Relaxed structures from a DFT study of RuF3 adsorbed on Al-terminated RuAl(100) precovered with 7.4 C per nm²

They can include metastable forms and reference structures, such as a clean host or a free molecule. Learned potentials proposed many of the starting structures, and made any amorphous part.

A slab (Al48C8F3Ru37), relaxed in rev-vdW-DF2 with the first 48 atoms held:
96
Lattice="10.7907 0 0 -4.1503 9.9606 0 0 0 25" pbc="T T F"
Al 0 0 6
Al 4.15 0.83 6
Al 8.3 1.66 6
Al 1.66 2.49 6
Al 5.81 3.32 6
Al -0.83 4.15 6
Al 3.32 4.98 6
Al 7.471 5.81 6
Al 0.83 6.64 6
Al 4.98 7.471 6
Al -1.66 8.3 6
Al 2.49 9.131 6
Ru 2.075 0.415 7.496
Ru 6.225 1.245 7.496
Ru -0.415 2.075 7.496
Ru 3.735 2.905 7.496
Ru 7.886 3.735 7.496
Ru 1.245 4.565 7.496
Ru 5.395 5.395 7.496
Ru -1.245 6.225 7.496
Ru 2.905 7.056 7.496
Ru 7.055 7.886 7.496
Ru 0.415 8.716 7.496
Ru 4.565 9.546 7.496
Al 0 0 8.993
Al 4.15 0.83 8.993
Al 8.3 1.66 8.993
Al 1.66 2.49 8.993
Al 5.81 3.32 8.993
Al -0.83 4.15 8.993
Al 3.32 4.98 8.993
Al 7.471 5.81 8.993
Al 0.83 6.64 8.993
Al 4.98 7.471 8.993
Al -1.66 8.3 8.993
Al 2.49 9.131 8.993
Ru 2.075 0.415 10.489
Ru 6.225 1.245 10.489
Ru -0.415 2.075 10.489
Ru 3.735 2.905 10.489
Ru 7.886 3.735 10.489
Ru 1.245 4.565 10.489
Ru 5.395 5.395 10.489
Ru -1.245 6.225 10.489
Ru 2.905 7.056 10.489
Ru 7.055 7.886 10.489
Ru 0.415 8.716 10.489
Ru 4.565 9.546 10.489
Al 4.134 0.818 11.803
Al 8.289 1.679 11.904
Al 5.765 3.346 11.942
Al 3.283 4.951 11.934
Al -4.08 9.955 11.926
Al 1.689 2.509 11.961
Al -0.82 4.187 11.968
Al 7.429 5.795 11.993
Al 0.8 6.658 12.023
Al 4.97 7.467 11.957
Al -1.639 8.297 12.02
Al 2.517 9.101 11.988
Ru -0.389 2.048 13.335
Ru 5.248 5.393 13.444
Ru 2.183 0.46 13.549
Ru 3.727 2.828 13.515
Ru 7.81 3.643 13.506
Ru 1.268 4.572 13.513
Ru 4.699 9.625 13.508
Ru 6.153 1.293 13.561
Ru -1.365 6.195 13.625
Ru 2.929 7.024 13.646
Ru 6.951 7.942 13.564
Ru 0.463 8.789 13.645
C 4.204 0.844 13.9
C 6.859 2.591 14.916
Al -0.791 4.052 14.868
Al 7.295 5.698 14.891
C 5.739 8.729 14.932
Al 2.719 9.334 14.867
Al 0.662 6.492 14.99
Al -1.709 8.214 14.976
Al 8.608 1.68 15.071
Al 3.279 4.811 15.084
Al 1.554 2.646 15.152
Al 0.159 0.363 15.438
Al 4.833 7.134 15.457
C 2.713 7.254 15.586
C -0.391 2.261 15.698
Al 5.337 3.447 15.749
C 5.451 5.359 15.685
C -2.148 9.949 15.734
C 3.451 2.918 15.832
Al 3.634 0.95 16.048
F 3.036 9.774 16.619
Ru 1.638 8.191 16.723
F 0.291 6.595 16.78
F 4.62 0.203 17.271

A slab (Al48C8F3Ru37), relaxed in rev-vdW-DF2 with the first 48 atoms held:
96
Lattice="10.7907 0 0 -4.1503 9.9606 0 0 0 25" pbc="T T F"
Al 0 0 6
Al 4.15 0.83 6
Al 8.3 1.66 6
Al 1.66 2.49 6
Al 5.81 3.32 6
Al -0.83 4.15 6
Al 3.32 4.98 6
Al 7.471 5.81 6
Al 0.83 6.64 6
Al 4.98 7.471 6
Al -1.66 8.3 6
Al 2.49 9.131 6
Ru 2.075 0.415 7.496
Ru 6.225 1.245 7.496
Ru -0.415 2.075 7.496
Ru 3.735 2.905 7.496
Ru 7.886 3.735 7.496
Ru 1.245 4.565 7.496
Ru 5.395 5.395 7.496
Ru -1.245 6.225 7.496
Ru 2.905 7.056 7.496
Ru 7.055 7.886 7.496
Ru 0.415 8.716 7.496
Ru 4.565 9.546 7.496
Al 0 0 8.993
Al 4.15 0.83 8.993
Al 8.3 1.66 8.993
Al 1.66 2.49 8.993
Al 5.81 3.32 8.993
Al -0.83 4.15 8.993
Al 3.32 4.98 8.993
Al 7.471 5.81 8.993
Al 0.83 6.64 8.993
Al 4.98 7.471 8.993
Al -1.66 8.3 8.993
Al 2.49 9.131 8.993
Ru 2.075 0.415 10.489
Ru 6.225 1.245 10.489
Ru -0.415 2.075 10.489
Ru 3.735 2.905 10.489
Ru 7.886 3.735 10.489
Ru 1.245 4.565 10.489
Ru 5.395 5.395 10.489
Ru -1.245 6.225 10.489
Ru 2.905 7.056 10.489
Ru 7.055 7.886 10.489
Ru 0.415 8.716 10.489
Ru 4.565 9.546 10.489
Al 4.136 0.842 11.771
Al 0.035 0.018 11.926
Al 3.29 4.943 11.946
Al 4.992 7.478 11.934
Al 8.258 1.697 11.974
Al 1.649 2.438 12.002
Al 5.778 3.328 11.992
Al -0.844 4.147 12.022
Al 7.503 5.829 11.977
Al 0.831 6.606 12.015
Al -1.604 8.28 11.958
Al 2.487 9.161 11.959
Ru 7.104 7.967 13.37
Ru 6.102 1.223 13.541
Ru -0.491 1.963 13.493
Ru 1.295 4.47 13.467
Ru 5.254 5.428 13.496
Ru 4.605 9.553 13.452
Ru 2.23 0.324 13.601
Ru 3.695 2.796 13.618
Ru 7.775 3.81 13.605
Ru -1.22 6.261 13.561
Ru 2.893 7.121 13.692
Ru 0.441 8.724 13.652
C 4.148 0.824 13.831
Al -0.848 4.061 14.85
C 3.839 5.766 14.794
Al 7.465 5.91 14.907
Al 5.148 7.53 14.903
Al 8.085 1.904 14.984
Al 5.73 3.377 15.027
C 1.591 7.778 14.986
C 9.526 0.684 15.093
Al 1.388 2.33 15.109
Al 2.835 9.451 15.095
Al -1.843 8.214 15.245
Al 0.523 6.115 15.336
C 6.964 7.672 15.665
C 1.948 0.472 15.779
C 0.965 4.227 15.77
Al 2.934 4.378 15.843
Al -3.954 9.629 15.755
C 4.113 2.863 15.97
Al 3.685 1.049 16.426
Ru 0.93 8.437 16.587
F -1.051 7.869 16.827
F 2.926 9.146 16.852
F 4.437 0.263 17.799

A slab (Al48C8Ru36), relaxed in rev-vdW-DF2 with the first 48 atoms held:
92
Lattice="10.7907 0 0 -4.1503 9.9606 0 0 0 25" pbc="T T F"
Al 0 0 6
Al 4.15 0.83 6
Al 8.3 1.66 6
Al 1.66 2.49 6
Al 5.81 3.32 6
Al -0.83 4.15 6
Al 3.32 4.98 6
Al 7.471 5.81 6
Al 0.83 6.64 6
Al 4.98 7.471 6
Al -1.66 8.3 6
Al 2.49 9.131 6
Ru 2.075 0.415 7.496
Ru 6.225 1.245 7.496
Ru -0.415 2.075 7.496
Ru 3.735 2.905 7.496
Ru 7.886 3.735 7.496
Ru 1.245 4.565 7.496
Ru 5.395 5.395 7.496
Ru -1.245 6.225 7.496
Ru 2.905 7.056 7.496
Ru 7.055 7.886 7.496
Ru 0.415 8.716 7.496
Ru 4.565 9.546 7.496
Al 0 0 8.993
Al 4.15 0.83 8.993
Al 8.3 1.66 8.993
Al 1.66 2.49 8.993
Al 5.81 3.32 8.993
Al -0.83 4.15 8.993
Al 3.32 4.98 8.993
Al 7.471 5.81 8.993
Al 0.83 6.64 8.993
Al 4.98 7.471 8.993
Al -1.66 8.3 8.993
Al 2.49 9.131 8.993
Ru 2.075 0.415 10.489
Ru 6.225 1.245 10.489
Ru -0.415 2.075 10.489
Ru 3.735 2.905 10.489
Ru 7.886 3.735 10.489
Ru 1.245 4.565 10.489
Ru 5.395 5.395 10.489
Ru -1.245 6.225 10.489
Ru 2.905 7.056 10.489
Ru 7.055 7.886 10.489
Ru 0.415 8.716 10.489
Ru 4.565 9.546 10.489
Al 4.13 0.859 11.79
Al 5.817 3.317 11.949
Al 3.283 4.949 11.894
Al 5.026 7.467 11.947
Al 0.03 0.001 11.958
Al 8.285 1.645 11.971
Al 1.696 2.5 11.975
Al -0.838 4.18 11.978
Al 7.455 5.806 12.033
Al 0.783 6.66 11.976
Al -1.666 8.298 12.008
Al 2.493 9.134 11.955
Ru 2.952 7.032 13.331
Ru -0.394 2.055 13.358
Ru 1.257 4.593 13.45
Ru 3.805 2.936 13.53
Ru 5.243 5.341 13.509
Ru 0.432 8.846 13.503
Ru 2.174 0.488 13.59
Ru 7.825 3.635 13.565
Ru 6.985 8.015 13.615
Ru 4.584 9.528 13.631
Ru -1.26 6.241 13.677
C 4.2 0.888 13.837
Ru 6.203 1.255 13.81
Al -0.746 4.078 14.903
Al 7.483 5.776 14.902
Al 0.904 6.672 14.881
C 6.926 2.639 15.048
Al -1.591 8.271 15.022
C 5.829 8.843 14.971
Al 2.48 8.898 14.951
Al 8.652 1.627 15.114
Al 1.548 2.741 15.069
Al 3.05 5.064 15.196
Al 4.667 7.262 15.386
C 5.636 5.579 15.536
Al 0.357 0.383 15.595
Al 5.353 3.639 15.623
C -0.345 2.254 15.706
C 2.718 7.027 15.684
Al 3.643 1.2 15.816
C 3.435 3.157 15.803
C -1.946 9.918 15.977
